Relaxed structures: Pm-3n V3Sb(100) on Pnma GeS(001)

3 cells of V3Sb(100) on 2 of GeS(001), with [011] along [010]; the film is strained by +4.0% and +1.2% in the plane and −1.2% along its normal. The learned potential PET-MAD placed the film on the substrate, for up to three pairs of terminations. DFT then relaxed up to 6 Å on each side of the interface, with the rest of the substrate held and the rest of the film rigid, and the same atoms of each slab alone.

The interface (40 Ge, 40 S, 15 Sb and 45 V atoms), relaxed in r2SCAN+rVV10:
140
Lattice="-7.2042 0 0 -3.6021 -10.5188 0 0 0 48" pbc="T T F"
Ge -8.098 -10.05 7.027
Ge -4.496 -10.05 7.027
S -9.899 -9.042 8.297
S -6.296 -9.042 8.297
S -4.5 -1.595 8.311
S -0.897 -1.595 8.311
Ge -6.305 -6.6 8.785
Ge -2.703 -6.6 8.785
Ge -6.301 -1.268 9.906
Ge -2.699 -1.268 9.906
S -8.106 -6.887 10.364
S -4.504 -6.887 10.364
S -6.302 -3.631 10.489
S -2.7 -3.631 10.489
Ge -8.098 -9.257 11.093
Ge -4.496 -9.257 11.093
Ge -8.101 -3.939 12.081
Ge -4.499 -3.939 12.081
S -9.898 -8.911 12.68
S -6.296 -8.911 12.68
S -4.503 -1.595 12.788
S -0.9 -1.595 12.788
Ge -6.304 -6.559 13.337
Ge -2.702 -6.559 13.337
Ge -6.304 -1.299 14.384
Ge -2.702 -1.299 14.384
S -8.105 -6.854 14.932
S -4.503 -6.854 14.932
S -6.304 -3.664 14.993
S -2.702 -3.664 14.993
Ge -8.105 -9.219 15.542
Ge -4.503 -9.219 15.542
Ge -8.105 -3.96 16.588
Ge -4.503 -3.96 16.588
S -9.906 -8.924 17.137
S -6.304 -8.924 17.137
S -4.503 -1.595 17.198
S -0.9 -1.595 17.198
Ge -6.304 -6.559 17.746
Ge -2.702 -6.559 17.746
Ge -6.304 -1.299 18.793
Ge -2.702 -1.299 18.793
S -8.105 -6.854 19.342
S -4.503 -6.854 19.342
S -6.304 -3.664 19.402
S -2.702 -3.664 19.402
Ge -8.105 -9.219 19.951
Ge -4.503 -9.219 19.951
Ge -8.105 -3.96 20.998
Ge -4.503 -3.96 20.998
S -9.906 -8.924 21.546
S -6.304 -8.924 21.546
S -4.503 -1.595 21.607
S -0.9 -1.595 21.607
Ge -6.304 -6.559 22.156
Ge -2.702 -6.559 22.156
Ge -6.304 -1.299 23.202
Ge -2.702 -1.299 23.202
S -2.723 -3.644 23.704
S -4.507 -6.853 23.758
S -8.09 -6.845 23.77
S -6.376 -3.697 23.889
Ge -8.127 -9.185 24.38
Ge -4.427 -9.207 24.435
Ge -4.467 -4.053 25.329
Ge -8.216 -3.945 25.446
S -4.509 -1.633 25.929
S -6.301 -8.975 25.956
S -9.827 -8.878 26.043
S -0.876 -1.43 26.062
Ge -4.915 -6.701 27.344
Ge -2.783 -0.546 27.272
Ge -6.197 -1.533 27.55
Ge -2.45 -7.148 27.755
S -6.74 -3.742 27.859
Ge -4.845 -4.662 28.87
Ge -6.706 -6.518 29.008
S -8.294 -8.665 29.115
S -2.622 -3.03 29.163
S -3.733 -9.899 29.255
V -8.174 -4.579 29.731
V -5.271 -0.406 29.746
V -4.865 -8.059 29.951
V -9.521 -8.992 31.12
Sb -3.011 -6.325 31.051
V -3.973 -3.735 31.125
Sb -6.603 -2.847 31.071
Sb -6.627 -9.994 31.171
V -7.582 -7.365 31.166
V -5.715 -5.509 31.197
V -2.081 -2.126 31.187
V -0.422 -0.307 31.281
V -4.897 -8.085 32.3
V -8.443 -4.577 32.264
V -4.909 -1.109 32.251
V -7.639 -9.006 33.51
V -9.379 -7.239 33.531
V -4.015 -5.508 33.496
V -5.782 -3.755 33.544
V -7.612 -2.003 33.498
Sb -10.3 -9.871 33.578
Sb -6.712 -6.37 33.552
Sb -3.108 -2.881 33.557
V -2.171 -0.266 33.592
V -8.495 -4.634 34.732
V -4.912 -1.109 34.718
V -4.914 -8.121 34.758
Sb -6.719 -9.872 35.947
V -9.39 -8.99 35.948
V -7.65 -7.245 35.946
Sb -3.117 -6.366 35.947
V -5.788 -5.484 35.948
V -4.048 -3.738 35.946
Sb -6.719 -2.86 35.947
V -2.186 -1.977 35.948
V -0.446 -0.232 35.946
V -4.922 -8.114 37.175
V -8.524 -4.608 37.175
V -4.922 -1.102 37.175
Sb -10.326 -9.87 38.289
Sb -6.724 -6.364 38.289
Sb -3.122 -2.857 38.289
V -7.643 -9 38.401
V -9.407 -7.233 38.419
V -4.041 -5.494 38.401
V -5.805 -3.727 38.419
V -7.643 -1.988 38.401
V -2.203 -0.22 38.419
V -4.927 -8.111 39.627
V -8.529 -4.604 39.627
V -4.927 -1.098 39.627
V -7.722 -7.271 40.542
V -4.12 -3.765 40.542
V -0.518 -0.258 40.542
V -9.376 -8.928 40.552
V -5.774 -5.422 40.552
V -2.171 -1.916 40.552
Sb -6.745 -9.851 40.973
Sb -3.143 -6.345 40.973
Sb -6.745 -2.839 40.973

The strained slab of Pm-3n V3Sb(100) alone (15 Sb and 45 V atoms), relaxed in r2SCAN+rVV10:
60
Lattice="-7.2042 0 0 -3.6021 -10.5188 0 0 0 24" pbc="T T F"
V -5.658 -7.295 6.482
V -7.78 -5.394 6.482
V -4.918 -1.082 6.692
Sb -6.602 -9.806 7.358
Sb -3.118 -6.343 7.376
Sb -6.836 -2.88 7.357
V -9.397 -9.137 7.663
V -4.045 -3.553 7.666
V -2.332 -1.933 7.733
V -0.295 -0.23 7.727
V -7.667 -7.276 7.828
V -5.773 -5.41 7.829
V -4.907 -8.072 8.679
V -8.535 -4.612 8.679
V -4.918 -1.084 8.774
V -7.634 -1.956 9.95
V -2.203 -0.211 9.95
V -7.642 -9.002 9.967
V -9.4 -7.184 9.967
V -4.039 -5.501 9.968
V -5.798 -3.684 9.965
Sb -10.336 -9.82 10.074
Sb -6.72 -6.342 10.101
Sb -3.104 -2.864 10.074
V -4.92 -8.076 11.21
V -8.525 -4.612 11.21
V -4.922 -1.084 11.228
Sb -6.719 -9.854 12.422
V -9.39 -8.972 12.423
V -7.65 -7.226 12.421
Sb -3.117 -6.348 12.422
V -5.788 -5.465 12.423
V -4.048 -3.72 12.421
Sb -6.719 -2.841 12.422
V -2.186 -1.959 12.423
V -0.446 -0.214 12.421
V -4.922 -8.096 13.65
V -8.524 -4.59 13.65
V -4.922 -1.084 13.65
Sb -10.326 -9.852 14.764
Sb -6.724 -6.346 14.764
Sb -3.122 -2.839 14.764
V -7.643 -8.982 14.876
V -9.407 -7.215 14.894
V -4.041 -5.476 14.876
V -5.805 -3.708 14.894
V -7.643 -1.97 14.876
V -2.203 -0.202 14.894
V -4.927 -8.092 16.103
V -8.529 -4.586 16.103
V -4.927 -1.08 16.103
V -9.376 -8.91 17.028
V -7.722 -7.253 17.018
V -5.773 -5.404 17.028
V -4.12 -3.747 17.018
V -2.171 -1.898 17.028
V -0.518 -0.24 17.018
Sb -6.745 -9.833 17.448
Sb -3.143 -6.327 17.448
Sb -6.745 -2.821 17.448

The interface (40 Ge, 40 S, 15 Sb and 45 V atoms), relaxed in r2SCAN+rVV10:
140
Lattice="-7.2042 0 0 -3.6021 -10.5188 0 0 0 48" pbc="T T F"
Ge -8.098 -10.05 6.628
Ge -4.496 -10.05 6.628
S -9.899 -9.042 7.897
S -6.296 -9.042 7.897
S -4.5 -1.595 7.911
S -0.897 -1.595 7.911
Ge -6.305 -6.6 8.386
Ge -2.703 -6.6 8.386
Ge -6.301 -1.268 9.507
Ge -2.699 -1.268 9.507
S -8.106 -6.887 9.964
S -4.504 -6.887 9.964
S -6.302 -3.631 10.089
S -2.7 -3.631 10.089
Ge -8.098 -9.257 10.694
Ge -4.496 -9.257 10.694
Ge -8.101 -3.939 11.682
Ge -4.499 -3.939 11.682
S -9.898 -8.911 12.28
S -6.296 -8.911 12.28
S -4.503 -1.595 12.389
S -0.9 -1.595 12.389
Ge -6.304 -6.559 12.938
Ge -2.702 -6.559 12.938
Ge -6.304 -1.299 13.984
Ge -2.702 -1.299 13.984
S -8.105 -6.854 14.533
S -4.503 -6.854 14.533
S -6.304 -3.664 14.594
S -2.702 -3.664 14.594
Ge -8.105 -9.219 15.142
Ge -4.503 -9.219 15.142
Ge -8.105 -3.96 16.189
Ge -4.503 -3.96 16.189
S -9.906 -8.924 16.738
S -6.304 -8.924 16.738
S -4.503 -1.595 16.798
S -0.9 -1.595 16.798
Ge -6.304 -6.559 17.347
Ge -2.702 -6.559 17.347
Ge -6.304 -1.299 18.394
Ge -2.702 -1.299 18.394
S -8.105 -6.854 18.942
S -4.503 -6.854 18.942
S -6.304 -3.664 19.003
S -2.702 -3.664 19.003
Ge -8.105 -9.219 19.552
Ge -4.503 -9.219 19.552
Ge -8.105 -3.96 20.598
Ge -4.503 -3.96 20.598
S -9.906 -8.924 21.147
S -6.304 -8.924 21.147
S -4.503 -1.595 21.208
S -0.9 -1.595 21.208
Ge -6.304 -6.559 21.756
Ge -2.702 -6.559 21.756
Ge -6.304 -1.299 22.803
Ge -2.702 -1.299 22.803
S -6.311 -3.648 23.268
S -8.12 -6.822 23.381
S -4.474 -6.842 23.37
S -2.699 -3.693 23.378
Ge -4.494 -9.179 24.052
Ge -8.046 -9.126 24.102
Ge -8.046 -3.987 24.89
Ge -4.514 -3.972 24.931
S -4.463 -1.529 25.376
S -0.863 -1.55 25.484
S -9.873 -8.948 25.674
S -6.205 -8.739 25.68
Ge -6.221 -0.655 26.77
Ge -2.683 -1.502 27.049
S -2.737 -3.917 27.176
Ge -5.424 -7.08 27.281
S -6.237 -4.516 27.588
S -7.16 -7.81 28.714
Ge -4.361 -3.634 28.703
S -4.706 -9.769 28.848
Ge -3.277 -7.846 29.206
Ge -7.579 -4.823 29.386
Sb -1.376 -2.396 30.611
Sb -8.515 -9.694 30.732
V -5.886 -8.65 30.655
V -3.97 -10.395 30.847
V -7.624 -6.88 30.789
Sb -4.967 -5.988 30.823
V -2.337 -5.016 30.862
V -5.848 -1.74 30.856
V -3.967 -3.37 31.033
V -3.066 -7.76 31.869
V -6.741 -4.146 31.884
V -3.101 -0.75 31.928
Sb -4.949 -9.458 33.145
V -7.622 -8.596 33.105
V -2.231 -3.328 33.127
V -7.598 -1.594 33.123
V -9.48 -10.345 33.182
V -5.882 -6.851 33.193
Sb -8.538 -5.971 33.178
V -4.008 -5.088 33.169
Sb -4.94 -2.441 33.254
V -3.136 -7.741 34.337
V -6.74 -4.229 34.342
V -3.112 -0.694 34.349
V -3.983 -10.335 35.565
Sb -8.515 -9.456 35.565
V -5.845 -8.574 35.565
V -7.585 -6.829 35.565
Sb -4.913 -5.95 35.565
V -2.243 -5.067 35.565
V -3.983 -3.323 35.565
Sb -1.311 -2.443 35.565
V -5.845 -1.561 35.565
V -3.116 -7.706 36.762
V -6.719 -4.2 36.762
V -3.116 -0.693 36.762
Sb -4.915 -9.453 37.905
Sb -8.518 -5.946 37.905
Sb -4.915 -2.44 37.905
V -9.454 -10.337 38.007
V -7.607 -8.588 38.032
V -5.852 -6.831 38.007
V -4.005 -5.081 38.032
V -2.249 -3.325 38.007
V -7.607 -1.575 38.032
V -3.101 -7.687 39.263
V -6.703 -4.181 39.263
V -3.101 -0.675 39.263
V -4.087 -10.341 40.262
V -5.841 -8.676 40.263
V -7.689 -6.835 40.262
V -2.239 -5.17 40.263
V -4.086 -3.329 40.262
V -5.841 -1.663 40.263
Sb -8.571 -9.509 40.541
Sb -4.969 -6.003 40.541
Sb -1.367 -2.497 40.541
V -2.764 -7.339 41.386
V -6.366 -3.833 41.386
V -2.764 -0.327 41.386

The strained slab of Pm-3n V3Sb(100) alone (15 Sb and 45 V atoms), relaxed in r2SCAN+rVV10:
60
Lattice="-7.2042 0 0 -3.6021 -10.5188 0 0 0 24" pbc="T T F"
Sb -8.491 -9.43 6.561
Sb -4.89 -5.92 6.572
Sb -1.268 -2.405 6.568
V -3.841 -10.401 7.037
V -5.936 -8.447 7.031
V -7.444 -6.91 7.033
V -2.341 -4.925 7.032
V -3.829 -3.388 7.026
V -5.915 -1.435 7.031
V -3.087 -7.671 7.932
V -6.683 -4.165 7.937
V -3.084 -0.664 7.929
V -9.406 -10.293 9.143
V -7.565 -8.551 9.138
V -3.96 -5.052 9.148
V -2.199 -3.27 9.146
V -7.556 -1.539 9.146
V -5.807 -6.777 9.151
Sb -4.888 -9.422 9.262
Sb -8.489 -5.915 9.258
Sb -4.883 -2.416 9.261
V -3.085 -7.668 10.384
V -6.687 -4.163 10.382
V -3.086 -0.658 10.386
V -3.944 -10.293 11.605
Sb -8.476 -9.414 11.604
V -5.806 -8.531 11.604
V -7.546 -6.787 11.605
Sb -4.874 -5.907 11.604
V -2.204 -5.025 11.604
V -3.944 -3.28 11.605
Sb -1.272 -2.401 11.604
V -5.806 -1.519 11.604
V -3.078 -7.664 12.801
V -6.68 -4.157 12.801
V -3.078 -0.651 12.801
Sb -4.877 -9.41 13.945
Sb -8.479 -5.904 13.945
Sb -4.877 -2.397 13.945
V -9.415 -10.295 14.047
V -5.813 -6.788 14.047
V -2.211 -3.282 14.047
V -7.568 -8.545 14.071
V -3.966 -5.039 14.071
V -7.568 -1.533 14.071
V -3.063 -7.645 15.303
V -6.665 -4.138 15.303
V -3.063 -0.632 15.303
V -4.048 -10.299 16.301
V -5.803 -8.633 16.303
V -7.65 -6.793 16.301
V -2.201 -5.127 16.303
V -4.048 -3.287 16.301
V -5.803 -1.621 16.303
Sb -8.533 -9.467 16.58
Sb -4.93 -5.96 16.58
Sb -1.328 -2.454 16.58
V -2.726 -7.297 17.426
V -6.328 -3.791 17.426
V -2.726 -0.284 17.426
